Relaxed point defects in AlInN2 (Pna21)

Each is one defect in a periodic cell, named by the atoms that it adds and removes. Nearby atoms may have rearranged, and its site needn't be the most stable one. Unless it was free, the lattice is the bulk crystal's, which may come from another functional.

One N vacancy (Al16In16N31, charge +3), relaxed in r2SCAN:
63
Lattice="-5.7142 -6.6454 5.3596 5.7142 -6.6454 5.3596 -5.7142 6.6454 5.3596" pbc="T T T"
N 0.606 -2.343 2.142
N -2.251 -0.965 2.164
Al -0.425 -0.869 2.68
N -3.155 -2.628 4.555
N -0.332 -0.682 4.551
N -3.449 -5.658 4.844
N 2.262 -5.663 4.849
N -0.594 -4.308 4.834
N -3.459 0.973 4.838
In -5.209 -2.535 4.916
Al -2.411 -4.162 5.348
Al 3.278 -4.145 5.35
In 0.521 -2.501 5.34
In -2.322 -0.801 5.329
In -5.198 4.142 5.329
Al -5.265 -5.818 5.352
Al 0.449 -5.795 5.354
Al -5.277 0.834 5.35
Al -2.46 2.493 5.366
N -5.351 -5.983 7.233
N 0.329 -5.985 7.219
N -2.518 -4.015 7.239
N 3.174 -4 7.239
N -5.372 0.671 7.235
N -2.551 2.63 7.239
N -2.272 -7.624 7.524
N 0.589 -2.354 7.517
N -2.236 -0.934 7.509
N 0.591 -9.007 7.574
Al -3.299 -9.132 8.041
Al 2.458 -9.127 8.011
Al -0.466 -7.473 8.013
In 2.291 -5.861 8.029
In -3.368 -5.833 8.045
In -0.451 -4.181 8.022
Al -0.394 -0.824 8.04
In -3.385 0.828 8.049
In -6.227 2.561 8.022
In -6.418 -4.43 8.115
Al -2.85 -2.505 8.169
Al -6.407 -0.48 8.164
N -3.195 -9.279 9.92
N -0.361 -7.313 9.913
N -8.911 -2.637 9.92
N -3.196 -2.625 9.947
N -6.057 -0.698 9.933
N -0.333 -0.682 9.916
N -0.606 -10.965 10.202
N -3.452 -5.66 10.204
N -6.312 -4.297 10.225
N -0.596 -4.307 10.195
In -2.362 -7.467 10.689
Al -5.26 -5.831 10.716
Al -2.408 -4.182 10.728
In -5.197 -2.505 10.728
In -8.099 -0.831 10.732
In -2.312 -0.778 10.728
N -5.378 -5.962 12.585
N -2.505 -4.004 12.597
N -2.312 -7.605 12.872
In -6.288 -4.194 13.328
Al -3.311 -9.127 13.414
In -3.428 -5.764 13.392

One N vacancy (Al16In16N31, charge -3), relaxed in r2SCAN:
63
Lattice="-5.7142 -6.6454 5.3596 5.7142 -6.6454 5.3596 -5.7142 6.6454 5.3596" pbc="T T T"
N 0.599 -2.364 2.156
N -2.164 -0.971 2.173
Al -0.326 -0.787 2.713
N -3.175 -2.628 4.572
N -0.319 -0.668 4.588
N 2.25 -5.663 4.835
N -3.462 -5.633 4.802
N -3.459 0.993 4.837
N -0.595 -4.298 4.871
Al -5.28 -5.75 5.309
Al 3.27 -4.137 5.337
In -5.195 4.148 5.341
Al 0.438 -5.808 5.374
Al -2.426 -4.153 5.377
In -5.196 -2.517 5.367
In 0.534 -2.488 5.386
In -2.323 -0.801 5.355
Al -5.276 0.831 5.356
Al -2.427 2.503 5.356
N 0.376 -5.963 7.25
N 3.073 -3.924 7.172
N -5.389 0.66 7.232
N -2.573 2.617 7.227
N -2.565 -4.065 7.253
N 0.698 -8.959 7.508
N -2.122 -7.745 7.493
N -5.132 -2.354 7.546
N -7.982 -0.975 7.506
N -2.272 -1.006 7.543
N 0.551 -2.333 7.574
In -3.596 -5.98 7.941
In -6.253 -4.345 7.93
Al -3.277 -9.127 8.017
Al -0.367 -7.496 8.037
In 2.408 -5.787 8.01
In -0.558 -4.176 8.022
Al -3.315 -2.529 8.045
Al -6.167 -0.856 8.037
In -3.385 0.802 8.021
In -6.213 2.488 8.043
Al 2.489 -9.111 8.05
Al -0.454 -0.818 8.057
N -3.207 -9.275 9.887
N -0.312 -7.333 9.92
N -8.913 -2.626 9.915
N -3.177 -2.631 9.923
N -6.057 -0.656 9.911
N -0.336 -0.658 9.952
N -0.624 -10.926 10.132
N -3.445 -5.642 10.243
N -0.591 -4.307 10.203
N -6.319 -4.268 10.265
In -2.342 -7.45 10.667
Al -5.273 -5.777 10.716
Al -2.412 -4.149 10.718
In -5.197 -2.489 10.678
In -8.063 -0.799 10.724
In -2.337 -0.813 10.719
N -5.396 -5.961 12.602
N -2.472 -3.968 12.596
In -3.369 -5.799 13.334
In -6.241 -4.089 13.304
Al -3.319 -9.103 13.402

One N vacancy (Al16In16N31, charge +1), loosely relaxed in r2SCAN:
63
Lattice="-5.7142 -6.6454 5.3596 5.7142 -6.6454 5.3596 -5.7142 6.6454 5.3596" pbc="T T T"
N 0.597 -2.324 2.153
N -2.254 -0.952 2.161
Al -0.513 -0.994 2.795
N -3.192 -2.626 4.556
N -0.339 -0.703 4.603
N -3.43 -5.659 4.824
N 2.269 -5.66 4.848
N -0.592 -4.296 4.837
N -3.453 0.984 4.846
Al -5.247 -5.768 5.09
In -5.189 -2.474 5.348
Al -2.416 2.491 5.348
In -5.178 4.127 5.326
Al 0.44 -5.808 5.355
Al 3.302 -4.157 5.362
Al -2.412 -4.139 5.357
In 0.542 -2.529 5.383
In -2.359 -0.812 5.372
Al -5.278 0.837 5.359
N 0.341 -5.949 7.236
N -2.534 -4.011 7.237
N -5.364 0.675 7.242
N -2.529 2.659 7.234
N 3.264 -4.025 7.251
N 0.584 -8.961 7.504
N -2.309 -7.568 7.535
N -5.116 -2.358 7.523
N 0.615 -2.369 7.549
N -7.966 -0.982 7.501
N -2.253 -0.974 7.538
Al -3.291 -9.113 8.046
Al 2.405 -9.125 8.036
Al -0.454 -7.45 8.034
In -3.53 -5.79 7.991
In 2.325 -5.8 8.033
In -6.144 -4.239 7.995
In -0.547 -4.162 8.033
Al -3.29 -2.485 8.039
Al -6.15 -0.847 8.036
Al -0.425 -0.85 8.036
In -3.37 0.834 8.027
In -6.235 2.477 8.019
N -3.189 -9.287 9.925
N -0.336 -7.321 9.914
N -8.895 -2.629 9.925
N -3.188 -2.629 9.921
N -6.051 -0.678 9.917
N -0.334 -0.69 9.941
N -0.587 -10.928 10.188
N -3.463 -5.661 10.201
N -6.306 -4.313 10.201
N -0.597 -4.299 10.211
In -2.336 -7.454 10.674
Al -5.275 -5.809 10.738
Al -2.424 -4.152 10.709
In -5.197 -2.501 10.674
In -8.038 -0.821 10.711
In -2.349 -0.817 10.695
N -5.372 -5.959 12.626
N -2.517 -3.987 12.597
In -3.341 -5.829 13.331
In -6.24 -4.111 13.332
Al -3.252 -9.143 13.402

One N vacancy (Al16In16N31, charge -1), loosely relaxed in r2SCAN:
63
Lattice="-5.7142 -6.6454 5.3596 5.7142 -6.6454 5.3596 -5.7142 6.6454 5.3596" pbc="T T T"
N 0.585 -2.328 2.167
N -2.266 -0.977 2.161
Al -0.452 -0.816 2.691
N -3.163 -2.665 4.497
N -0.352 -0.707 4.576
N -3.45 -5.679 4.845
N 2.278 -5.651 4.835
N -0.589 -4.313 4.823
N -3.479 0.971 4.846
Al 0.456 -5.805 5.336
Al -2.42 -4.161 5.325
In 0.515 -2.513 5.348
In -2.375 -0.85 5.333
Al -5.298 0.821 5.338
In -5.199 4.156 5.348
Al -5.287 -5.776 5.365
Al 3.333 -4.141 5.363
Al -2.452 2.465 5.391
In -5.146 -2.397 5.481
N 0.363 -5.959 7.208
N -5.409 -5.943 7.243
N -2.499 -4.026 7.214
N 3.243 -4.003 7.248
N -5.396 0.672 7.233
N -2.558 2.636 7.268
N 0.592 -8.981 7.451
N -2.275 -7.622 7.503
N 0.597 -2.366 7.534
N -2.266 -1.001 7.532
Al -3.306 -9.128 8.048
Al 2.405 -9.133 8.004
Al -0.434 -7.478 7.991
In -3.415 -5.822 8.018
In 2.373 -5.803 8.023
In -0.501 -4.178 8.029
Al -3.231 -2.539 8.045
Al -6.221 -0.803 8.027
In -3.385 0.81 8.023
In -6.25 2.52 8.01
In -6.116 -3.996 8.095
Al -0.43 -0.85 8.058
N -0.373 -7.278 9.842
N -3.203 -9.284 9.927
N -8.915 -2.655 9.926
N -3.176 -2.628 9.914
N -6.038 -0.679 9.887
N -0.333 -0.67 9.929
N -0.569 -10.905 10.182
N -3.475 -5.671 10.204
N -0.601 -4.292 10.209
N -6.365 -4.373 10.331
In -5.221 -2.557 10.629
In -2.323 -7.468 10.672
Al -5.3 -5.843 10.749
Al -2.431 -4.169 10.707
In -8.051 -0.834 10.692
In -2.334 -0.809 10.711
N -5.38 -5.985 12.628
N -2.531 -4.018 12.579
N -2.289 -7.63 12.864
Al -3.28 -9.158 13.402
In -3.395 -5.819 13.389
In -6.235 -4.124 13.374

One N vacancy (Al16In16N31, charge +2, atomic moments summing to 0.5 μB), relaxed in r2SCAN:
63
Lattice="-5.7142 -6.6454 5.3596 5.7142 -6.6454 5.3596 -5.7142 6.6454 5.3596" pbc="T T T"
N 0.599 -2.328 2.15
N -2.267 -0.96 2.153
Al -0.565 -1.085 2.825
N -3.187 -2.626 4.554
N -0.339 -0.693 4.595
N -3.431 -5.666 4.831
N 2.267 -5.664 4.847
N -0.594 -4.297 4.837
N -3.455 0.983 4.842
Al -5.248 -5.774 4.981
Al -2.413 -4.141 5.347
In -5.182 -2.472 5.333
In -5.181 4.125 5.325
Al 0.439 -5.809 5.356
Al 3.295 -4.164 5.359
In 0.545 -2.535 5.376
In -2.369 -0.809 5.375
Al -5.279 0.837 5.354
Al -2.431 2.488 5.354
N 0.337 -5.951 7.236
N -2.539 -4.004 7.232
N 3.236 -4.022 7.247
N -5.361 0.678 7.235
N -2.53 2.655 7.235
N 0.584 -8.97 7.513
N -2.293 -7.59 7.525
N 0.606 -2.36 7.535
N -5.107 -2.335 7.509
N -7.964 -0.987 7.512
N -2.256 -0.973 7.533
Al -3.291 -9.121 8.049
Al 2.401 -9.136 8.036
Al -0.442 -7.457 8.036
In 2.319 -5.81 8.035
In -0.526 -4.154 8.029
Al -3.289 -2.476 8.044
Al -0.435 -0.852 8.021
Al -6.147 -0.827 8.038
In -3.372 0.833 8.029
In -6.233 2.461 8.021
In -3.357 -5.792 8.052
In -6.227 -4.077 8.058
N -3.187 -9.29 9.925
N -0.338 -7.322 9.913
N -8.9 -2.634 9.921
N -3.189 -2.632 9.919
N -6.049 -0.68 9.917
N -0.34 -0.703 9.928
N -0.586 -10.931 10.207
N -3.458 -5.666 10.215
N -6.305 -4.307 10.212
N -0.597 -4.299 10.204
In -2.325 -7.476 10.693
Al -5.276 -5.809 10.737
Al -2.415 -4.142 10.715
In -5.183 -2.485 10.695
In -8.036 -0.83 10.7
In -2.35 -0.815 10.688
N -5.372 -5.954 12.631
N -2.515 -3.993 12.598
In -3.333 -5.832 13.322
In -6.249 -4.106 13.33
Al -3.276 -9.134 13.403

One N vacancy (Al16In16N31, charge -2, atomic moments summing to 0.6 μB), loosely relaxed in r2SCAN:
63
Lattice="-5.7142 -6.6454 5.3596 5.7142 -6.6454 5.3596 -5.7142 6.6454 5.3596" pbc="T T T"
N 0.607 -2.36 2.15
N -2.168 -0.957 2.185
Al -0.343 -0.844 2.745
N -3.185 -2.631 4.573
N -0.324 -0.686 4.603
N 2.249 -5.663 4.84
N -3.48 -5.642 4.823
N -3.457 0.987 4.829
N -0.607 -4.304 4.868
Al -5.308 -5.723 5.273
Al 3.269 -4.141 5.338
Al -2.419 2.496 5.331
In -5.189 4.149 5.332
Al 0.433 -5.811 5.371
Al -2.437 -4.158 5.383
In -5.198 -2.503 5.359
In 0.528 -2.507 5.39
In -2.332 -0.808 5.362
Al -5.275 0.835 5.355
N 0.363 -5.957 7.247
N 3.123 -3.952 7.194
N -5.377 0.664 7.233
N -2.557 2.629 7.207
N -2.567 -4.068 7.264
N 0.679 -8.954 7.487
N -2.166 -7.7 7.498
N -5.123 -2.348 7.541
N -7.978 -0.973 7.514
N -2.267 -1.003 7.545
N 0.566 -2.339 7.571
In -6.204 -4.319 7.876
Al -3.275 -9.128 8.018
Al -0.387 -7.488 8.029
In -3.574 -5.957 8.007
In 2.381 -5.793 8.01
In -0.562 -4.172 8.028
Al -3.305 -2.522 8.049
Al -6.161 -0.851 8.039
In -3.373 0.814 8.021
In -6.212 2.484 8.044
Al 2.476 -9.108 8.051
Al -0.448 -0.819 8.055
N -3.213 -9.278 9.896
N -0.318 -7.327 9.914
N -8.907 -2.625 9.913
N -3.173 -2.631 9.929
N -6.058 -0.664 9.913
N -0.336 -0.655 9.954
N -0.634 -10.901 10.116
N -6.314 -4.298 10.187
N -0.589 -4.3 10.209
N -3.435 -5.648 10.274
In -2.336 -7.459 10.679
Al -5.268 -5.79 10.717
Al -2.408 -4.146 10.734
In -5.201 -2.506 10.656
In -8.061 -0.801 10.716
In -2.338 -0.809 10.723
N -5.397 -5.953 12.603
N -2.476 -3.97 12.614
In -3.373 -5.802 13.339
In -6.241 -4.083 13.303
Al -3.301 -9.112 13.402

One Al vacancy (Al15In16N32, charge -3), loosely relaxed in r2SCAN:
63
Lattice="-5.7142 -6.6454 5.3596 5.7142 -6.6454 5.3596 -5.7142 6.6454 5.3596" pbc="T T T"
N 0.581 -2.36 2.18
N -2.274 -0.986 2.176
Al -0.442 -0.833 2.719
N -3.175 -2.647 4.545
N -0.384 -0.702 4.609
N -3.193 -5.674 4.813
N -0.532 -4.275 4.836
N -3.458 0.991 4.828
N 2.254 -5.645 4.852
Al -2.364 -4.161 5.345
Al 3.264 -4.098 5.343
In -5.19 -2.569 5.33
In 0.51 -2.482 5.349
In -2.376 -0.823 5.336
Al 0.44 -5.813 5.352
Al -5.275 0.837 5.359
Al -2.417 2.495 5.354
In -5.196 4.205 5.35
N 0.329 -5.965 7.238
N -2.482 -3.973 7.236
N 3.16 -4 7.237
N -5.376 0.679 7.242
N -2.537 2.637 7.231
N -5.409 -5.978 7.433
N 0.601 -8.998 7.511
N -2.246 -7.643 7.527
N 0.609 -2.36 7.496
N -5.107 -2.343 7.519
N -7.968 -0.988 7.501
N -2.294 -0.966 7.488
In -3.421 -5.818 7.905
In -6.229 -4.176 7.942
Al -3.301 -9.131 8.038
Al 2.417 -9.145 8.024
Al -0.43 -7.497 8.042
In 2.342 -5.824 8.004
Al -0.451 -0.861 8.018
Al -6.147 -0.848 8.033
In -3.377 0.828 8.04
In -6.258 2.491 8.019
In -0.511 -4.135 8.056
Al -3.288 -2.481 8.051
N -0.401 -0.847 9.818
N -3.253 -9.231 9.914
N -0.306 -7.319 9.917
N -8.902 -2.646 9.914
N -3.19 -2.629 9.929
N -6.005 -0.701 9.91
N -0.73 -10.753 10.153
N -3.444 -5.663 10.17
N -6.321 -4.289 10.195
N -0.591 -4.315 10.225
In -2.323 -7.447 10.678
Al -5.28 -5.805 10.677
Al -2.426 -4.16 10.707
In -5.18 -2.519 10.697
In -8.039 -0.82 10.693
In -2.237 -0.758 10.706
N -5.384 -5.977 12.566
N -2.535 -4.02 12.588
Al -3.293 -9.127 13.395
In -6.234 -4.185 13.448
In -3.428 -5.839 13.477

One Al vacancy (Al15In16N32, charge -2, atomic moments summing to 0.7 μB), loosely relaxed in r2SCAN:
63
Lattice="-5.7142 -6.6454 5.3596 5.7142 -6.6454 5.3596 -5.7142 6.6454 5.3596" pbc="T T T"
N 0.591 -2.346 2.178
N -2.273 -0.989 2.178
Al -0.442 -0.827 2.702
N -3.172 -2.647 4.546
N -0.36 -0.707 4.595
N -3.195 -5.664 4.8
N -0.525 -4.271 4.835
N -3.457 0.982 4.837
N 2.25 -5.672 4.853
Al -2.358 -4.163 5.344
In 0.529 -2.487 5.344
In -2.352 -0.822 5.331
In -5.193 4.211 5.349
Al 0.432 -5.818 5.355
Al 3.215 -4.144 5.38
In -5.15 -2.529 5.352
Al -5.274 0.836 5.362
Al -2.428 2.493 5.36
N 0.327 -5.969 7.242
N -2.482 -3.976 7.233
N -5.379 0.682 7.243
N -2.54 2.63 7.24
N 3.161 -4.011 7.252
N 0.597 -9.001 7.524
N -2.25 -7.638 7.526
N -5.426 -5.938 7.453
N 0.61 -2.355 7.494
N -5.108 -2.342 7.519
N -7.967 -0.994 7.504
N -2.289 -0.968 7.483
In -3.419 -5.812 7.9
Al -3.293 -9.129 8.036
Al 2.42 -9.149 8.025
Al -0.436 -7.495 8.043
In 2.334 -5.837 8.019
In -6.244 -4.142 8.007
Al -3.283 -2.484 8.046
Al -0.45 -0.858 8.009
Al -6.15 -0.843 8.035
In -3.383 0.815 8.036
In -6.253 2.499 8.015
In -0.509 -4.134 8.051
N -0.432 -0.846 9.814
N -3.201 -9.256 9.916
N -0.311 -7.335 9.925
N -8.904 -2.645 9.917
N -3.201 -2.642 9.923
N -6.013 -0.703 9.912
N -0.768 -10.694 10.1
N -3.439 -5.668 10.165
N -6.324 -4.287 10.23
N -0.585 -4.312 10.219
In -2.325 -7.439 10.69
Al -5.268 -5.809 10.67
Al -2.424 -4.165 10.703
In -5.18 -2.508 10.702
In -8.046 -0.817 10.692
In -2.274 -0.796 10.712
N -5.373 -5.982 12.562
N -2.53 -4.015 12.583
Al -3.295 -9.127 13.398
In -6.229 -4.188 13.351
In -3.409 -5.837 13.46

One In vacancy (Al16In15N32, charge -3), relaxed in r2SCAN:
63
Lattice="-5.7142 -6.6454 5.3596 5.7142 -6.6454 5.3596 -5.7142 6.6454 5.3596" pbc="T T T"
N 0.592 -2.334 2.159
N -2.259 -0.978 2.167
Al -0.438 -0.816 2.67
N -3.124 -2.64 4.581
N -0.306 -0.722 4.552
N -0.578 -4.273 4.85
N -3.501 0.953 4.814
N -3.451 -5.69 4.869
N 2.262 -5.655 4.867
In -5.194 -2.51 5.21
Al 0.419 -5.828 5.349
In -2.317 -0.797 5.321
Al -2.444 2.455 5.337
In -5.223 4.167 5.335
Al -5.301 -5.793 5.354
Al -2.405 -4.173 5.359
Al 3.33 -4.164 5.351
In 0.527 -2.51 5.363
Al -5.295 0.834 5.367
N -5.398 -5.924 7.247
N 0.326 -5.938 7.249
N -2.516 -4.019 7.223
N 3.228 -3.991 7.239
N -5.36 0.699 7.234
N -2.561 2.631 7.227
N -5.105 -2.322 7.429
N -2.263 -7.632 7.525
N 0.589 -2.345 7.546
N -7.984 -0.987 7.512
N -2.254 -0.955 7.489
N 0.611 -8.963 7.797
Al -3.296 -9.137 8.034
Al 2.409 -9.135 8.049
Al -0.424 -7.484 8.048
In -3.388 -5.826 7.996
In 2.346 -5.809 7.996
Al -3.299 -2.482 8.034
Al -6.13 -0.835 8.047
In -3.374 0.818 8.048
In -6.237 2.492 8.029
In -0.552 -4.139 8.065
Al -0.447 -0.823 8.058
In -6.183 -4.054 8.166
N -3.05 -2.671 9.822
N -6.081 -0.562 9.843
N -3.194 -9.295 9.919
N -0.39 -7.287 9.944
N -8.939 -2.655 9.918
N -0.373 -0.667 9.938
N -0.603 -10.961 10.12
N -3.46 -5.678 10.184
N -6.42 -4.454 10.219
N -0.59 -4.306 10.236
In -2.357 -7.461 10.708
Al -5.291 -5.804 10.701
Al -2.463 -4.133 10.703
In -7.925 -0.898 10.688
In -2.459 -0.905 10.689
N -5.355 -5.986 12.594
N -2.521 -4.017 12.608
In -6.197 -4.081 13.187
Al -3.29 -9.139 13.4
In -3.372 -5.835 13.416

One In vacancy (Al16In15N32, charge -2, atomic moments summing to 0.7 μB), loosely relaxed in r2SCAN:
63
Lattice="-5.7142 -6.6454 5.3596 5.7142 -6.6454 5.3596 -5.7142 6.6454 5.3596" pbc="T T T"
N 0.599 -2.335 2.158
N -2.25 -0.975 2.171
Al -0.428 -0.818 2.676
N -3.118 -2.644 4.587
N -0.306 -0.734 4.559
N -0.581 -4.321 4.837
N -3.519 0.955 4.836
N -3.431 -5.702 4.858
N 2.279 -5.665 4.853
In -5.193 -2.511 5.195
In -2.317 -0.795 5.319
Al -2.438 2.448 5.333
In -5.223 4.16 5.335
Al -5.289 -5.801 5.353
Al 0.477 -5.797 5.391
Al -2.407 -4.176 5.364
Al 3.337 -4.166 5.352
In 0.531 -2.521 5.35
Al -5.314 0.84 5.376
N -5.378 -5.942 7.239
N -2.511 -4.019 7.23
N 3.214 -3.996 7.234
N -2.55 2.637 7.221
N 0.337 -5.951 7.26
N -5.37 0.705 7.251
N -5.105 -2.34 7.441
N -2.257 -7.629 7.531
N 0.589 -2.351 7.531
N -7.984 -0.981 7.531
N -2.257 -0.958 7.489
N 0.61 -8.959 7.805
Al -3.291 -9.14 8.036
In -3.387 -5.822 8.011
In 2.36 -5.813 8.025
Al -3.3 -2.477 8.019
Al -6.128 -0.855 7.979
Al -0.446 -0.826 8.045
In -3.36 0.825 8.028
In -6.245 2.515 8.011
Al 2.404 -9.126 8.052
Al -0.421 -7.489 8.071
In -6.196 -4.087 8.138
In -0.541 -4.141 8.064
N -3.065 -2.631 9.83
N -6.111 -0.508 9.822
N -3.188 -9.297 9.92
N -8.934 -2.659 9.916
N -0.349 -0.673 9.924
N -0.403 -7.284 9.963
N -0.593 -10.969 10.139
N -3.471 -5.668 10.196
N -6.431 -4.461 10.18
N -0.615 -4.297 10.234
In -2.372 -7.459 10.711
Al -5.305 -5.799 10.697
Al -2.483 -4.126 10.711
In -7.998 -0.91 10.723
In -2.404 -0.879 10.704
N -5.367 -5.981 12.588
N -2.53 -4.008 12.606
In -6.193 -4.075 13.2
Al -3.294 -9.144 13.396
In -3.39 -5.823 13.399

One interstitial N atom (Al16In16N33, charge +1, atomic moments summing to 1.4 μB), loosely relaxed in r2SCAN:
65
Lattice="-5.7142 -6.6454 5.3596 5.7142 -6.6454 5.3596 -5.7142 6.6454 5.3596" pbc="T T T"
N 0.627 -2.378 2.174
N -2.248 -0.997 2.173
Al -0.395 -0.864 2.659
N -3.207 -2.688 4.521
N -0.317 -0.719 4.561
N -3.417 -5.686 4.834
N 2.282 -5.7 4.849
N -0.581 -4.308 4.847
N -3.482 1.013 4.777
In -2.385 -0.796 5.002
In -5.192 -2.528 5.345
In 0.555 -2.527 5.35
Al -5.296 0.828 5.334
Al -2.399 2.463 5.347
Al -5.226 -5.821 5.383
Al 0.431 -5.833 5.358
Al -2.409 -4.177 5.352
Al 3.335 -4.18 5.352
In -5.131 4.075 5.37
N 0.321 -5.978 7.227
N -2.528 -4.049 7.231
N 3.253 -4.047 7.222
N -2.846 -0.833 7.185
N -5.458 0.703 7.22
N -2.492 2.634 7.231
N -5.338 -5.992 7.252
N 0.586 -9.02 7.512
N -2.239 -7.646 7.516
N -5.166 -2.409 7.532
N 0.731 -2.431 7.526
N -7.952 -1.002 7.516
N -1.826 -1.351 7.772
In 2.314 -5.811 7.946
Al 2.4 -9.164 7.999
Al -3.259 -9.134 8.042
Al -0.424 -7.505 8.036
In -3.348 -5.876 8.032
In -6.225 -4.22 8.05
In -0.517 -4.147 8.015
Al -6.146 -0.857 8.034
In -6.282 2.527 8.031
Al -3.403 -2.652 8.073
In -3.557 1.03 8.072
Al -0.071 -0.893 8.15
N -3.164 -9.315 9.915
N -0.32 -7.354 9.916
N -8.854 -2.657 9.924
N -3.217 -2.661 9.925
N -6.032 -0.7 9.909
N -0.234 -0.724 9.987
N -0.566 -10.988 10.198
N -3.439 -5.7 10.202
N -6.293 -4.349 10.224
N -0.601 -4.305 10.183
In -2.315 -7.494 10.703
Al -5.255 -5.848 10.73
Al -2.42 -4.183 10.701
In -5.216 -2.522 10.708
In -2.284 -0.859 10.676
In -8.027 -0.835 10.701
N -5.321 -6.001 12.615
N -2.528 -4.014 12.571
Al -3.194 -9.187 13.401
In -3.301 -5.829 13.38
In -6.212 -4.192 13.388

One interstitial N atom (Al16In16N33, charge +3), loosely relaxed in r2SCAN:
65
Lattice="-5.7142 -6.6454 5.3596 5.7142 -6.6454 5.3596 -5.7142 6.6454 5.3596" pbc="T T T"
N 0.604 -2.341 2.162
Al -0.555 -0.915 2.676
N -3.211 -2.497 4.453
N -0.328 -0.695 4.549
N -0.47 -4.274 4.724
N 2.288 -5.7 4.836
N -3.455 1.005 4.783
Al -2.203 -3.868 5.005
Al 0.461 -5.812 5.327
In -5.161 -2.506 5.329
In 0.583 -2.478 5.338
In -2.339 -0.74 5.338
Al -5.253 0.813 5.326
Al -2.423 2.481 5.345
Al 3.306 -4.189 5.365
In -5.176 4.151 5.35
Al -5.381 -5.817 5.473
N -3.317 -5.385 5.473
N -3.087 -4.972 6.765
N -2.426 -3.843 6.926
N 0.292 -5.966 7.205
N 3.181 -4.011 7.236
N -5.358 0.634 7.198
N -2.518 2.571 7.223
N -5.522 -6.025 7.305
N 3.397 -7.65 7.444
N 0.566 -9.008 7.47
N -5.104 -2.379 7.508
N 0.593 -2.351 7.515
N -7.959 -1.016 7.539
N -2.238 -0.991 7.51
N -2.266 -7.728 7.553
In -6.156 2.466 7.912
Al -3.287 -9.244 8.029
Al 2.369 -9.11 7.953
Al -0.438 -7.504 8.023
In 2.334 -5.847 7.971
In -6.265 -4.151 8.037
Al -3.318 -2.4 8.05
Al -6.13 -0.851 8.033
In -3.374 0.798 8.026
In -0.4 -4.167 8.061
Al -0.423 -0.844 8.05
In -3.683 -6.339 8.33
N -3.165 -9.322 9.909
N -0.299 -7.346 9.892
N -3.175 -2.679 9.876
N -8.906 -2.618 9.931
N -6.049 -0.678 9.906
N -0.267 -0.667 9.92
N -0.56 -10.947 10.218
N -6.314 -4.296 10.199
N -0.589 -4.308 10.195
N -3.454 -5.733 10.359
In -2.223 -7.591 10.713
Al -5.352 -5.807 10.746
Al -2.4 -4.165 10.691
In -5.185 -2.518 10.674
In -2.312 -0.84 10.658
In -7.972 -0.908 10.769
N -5.421 -5.957 12.622
N -2.495 -4.002 12.607
In -3.364 -5.877 12.96
Al -3.294 -9.156 13.413
In -6.249 -4.134 13.397

One interstitial N atom (Al16In16N33, charge -1), loosely relaxed in r2SCAN:
65
Lattice="-5.7142 -6.6454 5.3596 5.7142 -6.6454 5.3596 -5.7142 6.6454 5.3596" pbc="T T T"
N 0.608 -2.385 2.139
Al -0.428 -0.862 2.597
N -3.206 -2.708 4.467
N -0.29 -0.708 4.467
N -3.43 -5.698 4.802
N -3.443 0.96 4.804
N 2.221 -5.602 4.93
N -0.605 -4.296 4.852
In -2.327 -0.855 5.147
Al -5.247 -5.856 5.331
In -5.165 -2.541 5.315
Al -5.275 0.815 5.322
Al -2.387 2.457 5.331
In -5.143 4.073 5.321
Al 0.421 -5.811 5.382
Al -2.437 -4.185 5.354
Al 3.317 -4.157 5.369
In 0.529 -2.493 5.362
N -1.946 -1.512 7.101
N -5.363 -5.984 7.204
N -2.567 -4.127 7.237
N 3.273 -4.022 7.246
N -5.453 0.717 7.203
N -2.499 2.698 7.195
N 0.32 -5.976 7.252
N 3.452 -7.658 7.44
N 0.574 -9.021 7.489
N -2.25 -7.638 7.504
N 0.698 -2.395 7.531
N -5.08 -2.34 7.489
N -7.938 -1.007 7.519
In 2.349 -5.838 7.93
Al 2.401 -9.165 7.959
Al -3.28 -9.117 8.024
Al -0.433 -7.507 8.025
In -3.384 -5.887 8.037
In -6.167 -4.162 8.006
In -0.548 -4.128 7.98
Al -3.249 -2.504 8.017
Al -0.427 -0.889 8.034
Al -6.115 -0.839 8.021
In -6.304 2.524 8.033
In -3.545 1.078 8.087
N -2.432 -0.596 8.227
N -3.178 -9.3 9.904
N -0.315 -7.368 9.906
N -3.201 -2.751 9.906
N -8.848 -2.668 9.911
N -0.216 -0.763 9.932
N -6.025 -0.689 9.906
N -0.581 -10.989 10.176
N -3.435 -5.741 10.21
N -6.281 -4.342 10.182
N -0.589 -4.334 10.16
In -2.324 -0.832 10.506
In -2.303 -7.509 10.708
Al -5.265 -5.86 10.692
Al -2.411 -4.221 10.693
In -5.173 -2.526 10.675
In -8.032 -0.839 10.686
N -5.38 -6.013 12.569
N -2.546 -4.051 12.562
Al -3.226 -9.17 13.401
In -3.382 -5.873 13.353
In -6.242 -4.205 13.356
